Relaxed surfaces of BaLaHfTaO4N2 (Cmc21)

Miller indices refer to the conventional cell with roughly a = 4.0 Å, b = 34.4 Å, c = 4.2 Å. A slab's termination, or an adsorbate's site, needn't be the most stable one. Unless it was free, the lattice is the bulk crystal's, which may come from another functional.

A (010) slab (2 Ba, 2 Hf, 2 La, 4 N, 8 O and 2 Ta atoms), relaxed in r2SCAN+rVV10:
20
Lattice="4.004 0 0 0 4.31 0 0 0 30.0575" pbc="T T F"
O 0 3.456 7.924
Ba 2.002 1.077 8.011
Ta 0 3.193 9.882
O 2.002 3.475 9.913
N 0 1.315 9.961
O 0 3.604 11.815
La 2.002 0.83 12.095
O 2.002 3.039 13.371
Hf 0 3.093 13.943
N 0 0.981 14.001
Hf 0 0.938 16.114
N 0 3.136 16.057
O 2.002 0.884 16.686
La 2.002 2.985 17.963
O 0 1.449 18.243
O 2.002 1.32 20.144
N 0 3.47 20.096
Ta 0 1.038 20.175
Ba 2.002 3.232 22.046
O 0 1.301 22.134

A (010) slab (4 Ba, 4 Hf, 4 La, 8 N, 16 O and 4 Ta atoms), relaxed in r2SCAN+rVV10 with the first 20 atoms held:
40
Lattice="4.004 0 0 0 4.31 0 0 0 46.9095" pbc="T T F"
Hf 0 0.941 16.113
N 0 3.14 16.057
O 2.002 0.89 16.689
La 2.002 2.993 17.969
O 0 1.445 18.241
O 2.002 1.305 20.148
N 0 3.47 20.071
Ta 0 1.033 20.159
Ba 2.002 3.275 22.055
O 0 1.261 22.157
O 2.002 3.416 24.752
Ba 0 1.12 24.854
N 2.002 1.315 26.838
Ta 2.002 3.188 26.75
O 0 3.46 26.762
O 2.002 3.6 28.669
La 0 0.838 28.94
O 0 3.045 30.221
Hf 2.002 3.096 30.797
N 2.002 0.985 30.852
O 0 3.459 7.924
Ba 2.002 1.08 8.012
Ta 0 3.196 9.882
O 2.002 3.478 9.913
N 0 1.318 9.961
O 0 3.607 11.815
La 2.002 0.833 12.095
O 2.002 3.042 13.371
Hf 0 3.096 13.943
N 0 0.983 14
N 2.002 3.138 32.909
Hf 2.002 0.941 32.966
O 0 0.887 33.538
La 0 2.988 34.815
O 2.002 1.452 35.095
N 2.002 3.472 36.948
Ta 2.002 1.041 37.027
O 0 1.323 36.996
Ba 0 3.235 38.898
O 2.002 1.304 38.986
